Relaxed structures from a DFT study of Rh(CH3C(O)CHC(CH2)O)(C2H4)2 adsorbed on Rh(111)

They can include metastable forms and reference structures, such as a clean host or a free molecule. Learned potentials proposed many of the starting structures, and made any amorphous part.

A slab (C9H14O2Rh101), relaxed in rev-vdW-DF2 with the first 50 atoms held:
126
Lattice="13.4753 0 0 -6.7377 11.67 0 0 0 25" pbc="T T F"
Rh 0 1.556 6
Rh 2.695 1.556 6
Rh 5.39 1.556 6
Rh 8.085 1.556 6
Rh 10.78 1.556 6
Rh -1.347 3.89 6
Rh 1.348 3.89 6
Rh 4.043 3.89 6
Rh 6.738 3.89 6
Rh 9.433 3.89 6
Rh -2.695 6.224 6
Rh 0 6.224 6
Rh 2.695 6.224 6
Rh 5.39 6.224 6
Rh 8.085 6.224 6
Rh -4.043 8.558 6
Rh -1.347 8.558 6
Rh 1.348 8.558 6
Rh 4.043 8.558 6
Rh 6.738 8.558 6
Rh -5.39 10.892 6
Rh -2.695 10.892 6
Rh 0 10.892 6
Rh 2.695 10.892 6
Rh 5.39 10.892 6
Rh 1.348 0.778 8.2
Rh 4.043 0.778 8.2
Rh 6.738 0.778 8.2
Rh 9.433 0.778 8.2
Rh 12.128 0.778 8.2
Rh 0 3.112 8.2
Rh 2.695 3.112 8.2
Rh 5.39 3.112 8.2
Rh 8.085 3.112 8.2
Rh 10.78 3.112 8.2
Rh -1.347 5.446 8.2
Rh 1.348 5.446 8.2
Rh 4.043 5.446 8.2
Rh 6.738 5.446 8.2
Rh 9.433 5.446 8.2
Rh -2.695 7.78 8.2
Rh 0 7.78 8.2
Rh 2.695 7.78 8.2
Rh 5.39 7.78 8.2
Rh 8.085 7.78 8.2
Rh -4.043 10.114 8.2
Rh -1.347 10.114 8.2
Rh 1.348 10.114 8.2
Rh 4.043 10.114 8.2
Rh 6.738 10.114 8.2
Rh 5.386 9.335 10.349
Rh 2.697 0 10.357
Rh 13.469 -0.001 10.357
Rh 1.341 2.335 10.355
Rh 4.043 2.329 10.357
Rh 6.741 2.328 10.357
Rh 9.433 2.331 10.356
Rh 12.122 2.337 10.361
Rh -2.695 4.682 10.374
Rh -0.007 4.673 10.364
Rh 2.692 4.667 10.354
Rh 5.391 4.665 10.357
Rh 8.086 4.667 10.363
Rh -4.025 6.993 10.363
Rh -1.342 7.006 10.351
Rh 1.341 7.005 10.38
Rh 4.041 7.002 10.357
Rh 6.748 6.994 10.372
Rh -5.382 9.333 10.371
Rh -2.705 9.338 10.352
Rh 0.011 9.34 10.372
Rh 2.68 9.335 10.385
Rh -1.335 11.66 10.379
Rh 1.346 11.659 10.395
Rh 4.026 11.662 10.379
Rh -0.001 1.559 12.529
Rh 2.686 1.565 12.528
Rh 5.381 1.575 12.522
Rh 8.089 1.587 12.526
Rh 10.781 1.558 12.533
Rh -1.353 3.88 12.531
Rh 1.347 3.885 12.523
Rh 4.041 3.884 12.528
Rh 6.732 3.886 12.53
Rh 9.438 3.874 12.526
Rh 2.705 6.198 12.519
Rh 5.39 6.212 12.528
Rh 8.082 6.206 12.547
Rh 4.073 8.536 12.515
Rh -1.364 8.591 12.473
Rh 6.719 8.565 12.521
Rh -5.399 10.905 12.527
Rh -2.721 10.907 12.518
Rh 5.399 10.892 12.523
Rh -0.006 6.202 12.571
Rh 1.354 8.518 12.551
Rh -4.062 8.575 12.562
Rh 2.711 10.887 12.639
Rh -2.675 6.259 12.699
Rh -0.041 10.916 12.657
C -3.794 6.977 14.356
H -4.058 8.077 14.496
H 8.729 6.401 14.559
O 1.095 8.632 14.649
Rh -0.881 7.424 14.726
C 1.184 9.953 14.717
C 2.514 10.548 14.729
C 0.022 10.816 14.846
H 3.3 9.851 15.041
H 7.019 0.183 15.092
H 1.184 5.7 15.217
H 2.581 11.532 15.208
C -2.707 6.633 15.333
H 4.79 0.816 15.427
C -1.259 10.425 15.418
H -2.66 5.553 15.532
H -0.407 4.861 15.613
O -1.67 9.249 15.6
C 0.183 5.78 15.652
H -3.191 11.262 15.858
C -2.132 11.536 15.948
H -2.823 7.195 16.276
C -0.077 6.765 16.622
H 0.706 7.47 16.907
H 4.836 0.003 17.018
H -0.884 6.637 17.348

A slab (C9H14O2Rh101), relaxed in rev-vdW-DF2 with the first 50 atoms held:
126
Lattice="13.4753 0 0 -6.7377 11.67 0 0 0 25" pbc="T T F"
Rh 0 1.556 6
Rh 2.695 1.556 6
Rh 5.39 1.556 6
Rh 8.085 1.556 6
Rh 10.78 1.556 6
Rh -1.347 3.89 6
Rh 1.348 3.89 6
Rh 4.043 3.89 6
Rh 6.738 3.89 6
Rh 9.433 3.89 6
Rh -2.695 6.224 6
Rh 0 6.224 6
Rh 2.695 6.224 6
Rh 5.39 6.224 6
Rh 8.085 6.224 6
Rh -4.043 8.558 6
Rh -1.347 8.558 6
Rh 1.348 8.558 6
Rh 4.043 8.558 6
Rh 6.738 8.558 6
Rh -5.39 10.892 6
Rh -2.695 10.892 6
Rh 0 10.892 6
Rh 2.695 10.892 6
Rh 5.39 10.892 6
Rh 1.348 0.778 8.2
Rh 4.043 0.778 8.2
Rh 6.738 0.778 8.2
Rh 9.433 0.778 8.2
Rh 12.128 0.778 8.2
Rh 0 3.112 8.2
Rh 2.695 3.112 8.2
Rh 5.39 3.112 8.2
Rh 8.085 3.112 8.2
Rh 10.78 3.112 8.2
Rh -1.347 5.446 8.2
Rh 1.348 5.446 8.2
Rh 4.043 5.446 8.2
Rh 6.738 5.446 8.2
Rh 9.433 5.446 8.2
Rh -2.695 7.78 8.2
Rh 0 7.78 8.2
Rh 2.695 7.78 8.2
Rh 5.39 7.78 8.2
Rh 8.085 7.78 8.2
Rh -4.043 10.114 8.2
Rh -1.347 10.114 8.2
Rh 1.348 10.114 8.2
Rh 4.043 10.114 8.2
Rh 6.738 10.114 8.2
Rh 1.347 7.001 10.349
Rh 0.005 0.002 10.355
Rh 5.404 0.003 10.397
Rh 8.081 0.01 10.369
Rh 10.779 0.002 10.351
Rh 1.352 2.332 10.354
Rh 4.058 2.326 10.374
Rh 6.735 2.321 10.399
Rh 9.414 2.326 10.383
Rh 12.12 2.335 10.356
Rh -0.004 4.67 10.35
Rh 2.697 4.664 10.354
Rh 5.395 4.659 10.355
Rh 8.082 4.66 10.358
Rh 10.775 4.666 10.357
Rh -4.04 7.004 10.353
Rh -1.349 7.019 10.368
Rh 4.044 7 10.357
Rh 6.74 7 10.357
Rh -5.385 9.336 10.358
Rh -0.001 9.347 10.374
Rh 2.693 9.338 10.354
Rh 5.392 9.336 10.357
Rh -2.689 9.353 10.386
Rh -4.026 11.664 10.372
Rh -0.007 1.56 12.523
Rh 2.652 1.581 12.504
Rh 10.801 1.56 12.52
Rh -1.343 3.893 12.527
Rh 1.338 3.901 12.52
Rh 4.039 3.922 12.517
Rh 6.739 3.927 12.527
Rh 9.441 3.909 12.53
Rh -2.692 6.22 12.526
Rh 0 6.213 12.519
Rh 2.699 6.22 12.524
Rh 5.393 6.23 12.529
Rh 8.089 6.226 12.53
Rh -4.053 8.547 12.523
Rh 1.366 8.532 12.516
Rh 4.056 8.55 12.524
Rh 6.739 8.555 12.527
Rh -5.408 10.887 12.522
Rh 2.742 10.876 12.505
Rh 5.402 10.891 12.524
Rh -1.344 8.537 12.57
Rh -2.708 10.891 12.596
Rh 0.053 10.851 12.556
Rh 5.334 1.592 12.715
Rh 8.124 1.568 12.681
O 0.468 11.122 14.648
C 7.175 0.8 14.7
O -2.455 11.307 14.675
C 4.582 0.964 14.75
C 5.906 1.514 14.782
C 8.412 1.501 14.815
H 1.241 8.535 14.824
H 2.489 1.525 14.919
H -3.437 8.543 14.901
H 9.291 0.912 15.089
H 5.984 2.532 15.179
H 8.387 2.521 15.209
H 3.64 2.834 15.346
Rh -1.086 9.849 15.268
C 3.465 1.752 15.391
H 0.002 7.319 15.453
C 0.402 8.334 15.514
C -2.646 8.446 15.659
H -2.266 7.428 15.779
H 3.387 1.438 16.449
C 0.297 9.102 16.684
C -2.575 9.385 16.702
H -3.269 10.23 16.707
H 1.011 9.908 16.876
H -0.181 8.686 17.573
H -2.16 9.121 17.676

A slab (C9H14O2Rh101), relaxed in rev-vdW-DF2 with the first 50 atoms held:
126
Lattice="13.4753 0 0 -6.7377 11.67 0 0 0 25" pbc="T T F"
Rh 0 1.556 6
Rh 2.695 1.556 6
Rh 5.39 1.556 6
Rh 8.085 1.556 6
Rh 10.78 1.556 6
Rh -1.347 3.89 6
Rh 1.348 3.89 6
Rh 4.043 3.89 6
Rh 6.738 3.89 6
Rh 9.433 3.89 6
Rh -2.695 6.224 6
Rh 0 6.224 6
Rh 2.695 6.224 6
Rh 5.39 6.224 6
Rh 8.085 6.224 6
Rh -4.043 8.558 6
Rh -1.347 8.558 6
Rh 1.348 8.558 6
Rh 4.043 8.558 6
Rh 6.738 8.558 6
Rh -5.39 10.892 6
Rh -2.695 10.892 6
Rh 0 10.892 6
Rh 2.695 10.892 6
Rh 5.39 10.892 6
Rh 1.348 0.778 8.2
Rh 4.043 0.778 8.2
Rh 6.738 0.778 8.2
Rh 9.433 0.778 8.2
Rh 12.128 0.778 8.2
Rh 0 3.112 8.2
Rh 2.695 3.112 8.2
Rh 5.39 3.112 8.2
Rh 8.085 3.112 8.2
Rh 10.78 3.112 8.2
Rh -1.347 5.446 8.2
Rh 1.348 5.446 8.2
Rh 4.043 5.446 8.2
Rh 6.738 5.446 8.2
Rh 9.433 5.446 8.2
Rh -2.695 7.78 8.2
Rh 0 7.78 8.2
Rh 2.695 7.78 8.2
Rh 5.39 7.78 8.2
Rh 8.085 7.78 8.2
Rh -4.043 10.114 8.2
Rh -1.347 10.114 8.2
Rh 1.348 10.114 8.2
Rh 4.043 10.114 8.2
Rh 6.738 10.114 8.2
Rh 9.43 7 10.35
Rh 2.689 0.019 10.38
Rh 5.385 0.011 10.355
Rh 8.091 0.011 10.362
Rh 10.783 0.001 10.37
Rh 1.351 2.334 10.38
Rh 4.033 2.343 10.392
Rh 6.738 2.342 10.355
Rh 9.445 2.343 10.394
Rh 12.119 2.331 10.365
Rh -2.692 4.66 10.383
Rh -0.012 4.656 10.4
Rh 2.687 4.654 10.384
Rh 5.381 4.665 10.382
Rh 8.093 4.665 10.373
Rh -1.349 6.998 10.352
Rh 1.347 6.994 10.355
Rh 4.044 7.002 10.351
Rh 6.735 7 10.36
Rh -5.394 9.346 10.356
Rh -2.699 9.341 10.354
Rh -0.001 9.34 10.354
Rh 2.697 9.34 10.351
Rh 5.39 9.347 10.363
Rh 6.727 11.669 10.36
Rh 0.027 1.528 12.477
Rh 5.418 1.55 12.519
Rh 8.068 1.558 12.533
Rh 6.75 3.893 12.53
Rh 5.399 6.244 12.526
Rh 8.081 6.241 12.523
Rh -2.695 6.267 12.506
Rh -0.002 6.262 12.524
Rh 2.699 6.271 12.518
Rh -4.043 8.56 12.525
Rh -1.349 8.573 12.524
Rh 1.341 8.567 12.521
Rh 4.043 8.56 12.519
Rh 6.74 8.565 12.528
Rh -5.402 10.874 12.519
Rh -2.687 10.88 12.52
Rh -0.004 10.895 12.527
Rh 2.667 10.873 12.511
Rh 10.774 1.545 12.575
Rh 1.336 3.931 12.557
Rh 4.059 3.927 12.637
Rh 5.376 10.891 12.65
Rh 2.714 1.518 12.655
Rh -1.357 3.896 12.707
Rh 9.448 3.918 12.666
H 10.408 1.33 14.44
Rh -0.495 2.374 14.713
C 2.574 3.131 14.742
O 1.364 3.655 14.709
C 3.722 4.022 14.734
C 10.043 4.101 14.697
C 4.995 11.27 14.678
C 2.809 1.696 14.838
C -1.948 4.17 14.804
C 11.428 1.05 14.912
H -1.547 5.196 14.883
H 3.858 1.445 15.036
H 9.539 5.028 15.013
H 3.483 5.051 15.027
H 4.148 10.616 14.956
H 9.586 3.227 15.181
H 4.629 3.627 15.206
H 5.908 10.934 15.189
C 1.896 0.767 15.471
H -3.35 10.867 15.505
O 0.662 0.965 15.675
H -1.575 3.653 15.753
H 11.161 1.249 15.978
H -5.003 10.357 15.987
C -4.264 11.167 16.037
H -4.012 11.337 17.098

A slab (C9H14O2Rh101), relaxed in rev-vdW-DF2 with the first 50 atoms held:
126
Lattice="13.4753 0 0 -6.7377 11.67 0 0 0 25" pbc="T T F"
Rh 0 1.556 6
Rh 2.695 1.556 6
Rh 5.39 1.556 6
Rh 8.085 1.556 6
Rh 10.78 1.556 6
Rh -1.347 3.89 6
Rh 1.348 3.89 6
Rh 4.043 3.89 6
Rh 6.738 3.89 6
Rh 9.433 3.89 6
Rh -2.695 6.224 6
Rh 0 6.224 6
Rh 2.695 6.224 6
Rh 5.39 6.224 6
Rh 8.085 6.224 6
Rh -4.043 8.558 6
Rh -1.347 8.558 6
Rh 1.348 8.558 6
Rh 4.043 8.558 6
Rh 6.738 8.558 6
Rh -5.39 10.892 6
Rh -2.695 10.892 6
Rh 0 10.892 6
Rh 2.695 10.892 6
Rh 5.39 10.892 6
Rh 1.348 0.778 8.2
Rh 4.043 0.778 8.2
Rh 6.738 0.778 8.2
Rh 9.433 0.778 8.2
Rh 12.128 0.778 8.2
Rh 0 3.112 8.2
Rh 2.695 3.112 8.2
Rh 5.39 3.112 8.2
Rh 8.085 3.112 8.2
Rh 10.78 3.112 8.2
Rh -1.347 5.446 8.2
Rh 1.348 5.446 8.2
Rh 4.043 5.446 8.2
Rh 6.738 5.446 8.2
Rh 9.433 5.446 8.2
Rh -2.695 7.78 8.2
Rh 0 7.78 8.2
Rh 2.695 7.78 8.2
Rh 5.39 7.78 8.2
Rh 8.085 7.78 8.2
Rh -4.043 10.114 8.2
Rh -1.347 10.114 8.2
Rh 1.348 10.114 8.2
Rh 4.043 10.114 8.2
Rh 6.738 10.114 8.2
Rh -2.694 9.334 10.35
Rh -0.001 0.002 10.355
Rh 2.697 0 10.356
Rh 5.397 0.006 10.351
Rh 8.086 0.02 10.376
Rh 10.779 0.022 10.372
Rh 1.345 2.334 10.352
Rh 4.05 2.335 10.359
Rh 6.751 2.338 10.395
Rh 12.112 2.337 10.383
Rh 9.423 2.353 10.397
Rh -0.013 4.662 10.363
Rh 2.696 4.666 10.355
Rh 5.402 4.66 10.376
Rh 8.072 4.664 10.357
Rh 10.767 4.676 10.397
Rh -4.03 6.986 10.382
Rh -1.361 6.995 10.373
Rh 1.342 6.998 10.351
Rh 4.046 6.996 10.355
Rh 6.743 7 10.354
Rh -5.384 9.33 10.361
Rh 0.001 9.336 10.351
Rh 2.695 9.343 10.35
Rh 5.388 9.34 10.352
Rh 0.018 1.544 12.517
Rh 5.36 1.528 12.523
Rh 2.693 1.552 12.526
Rh -1.312 3.884 12.542
Rh 1.353 3.889 12.521
Rh 4.018 3.885 12.523
Rh 0.035 6.235 12.514
Rh 2.697 6.225 12.526
Rh 5.379 6.24 12.52
Rh 8.059 6.261 12.504
Rh 1.356 8.549 12.521
Rh 4.045 8.549 12.524
Rh -4.045 8.58 12.519
Rh -1.329 8.581 12.511
Rh 6.729 8.569 12.525
Rh 2.697 10.844 12.505
Rh -5.386 10.89 12.524
Rh -2.697 10.891 12.526
Rh -0.016 10.874 12.522
Rh 5.405 10.878 12.521
Rh 10.79 1.54 12.583
Rh 9.418 3.959 12.552
Rh 8.092 1.495 12.713
Rh 6.687 3.896 12.674
Rh -2.654 6.252 12.793
O 8.822 4.298 14.628
O 10.334 1.724 14.689
C 7.729 3.519 14.683
C 9.05 1.272 14.773
C 7.856 2.066 14.776
C 6.455 4.152 14.805
C -2.095 5.843 14.839
C -3.004 6.954 14.777
Rh 10.84 3.695 14.943
H 2.98 10.884 14.944
H -1.03 6.056 15.001
H -2.611 7.96 14.963
H -0.456 2.108 15.148
H 6.448 5.206 15.091
H 9.436 6.803 15.096
H 6.971 1.563 15.177
H 5.615 3.558 15.175
H 1.256 11.138 15.373
C 2.26 11.578 15.418
H 0.046 3.842 15.496
C -0.721 3.069 15.604
H -2.489 5.153 15.753
H 9.304 0.013 16.476
C -1.615 3.091 16.706
H 11.407 2.161 17.057
H -1.559 3.886 17.453
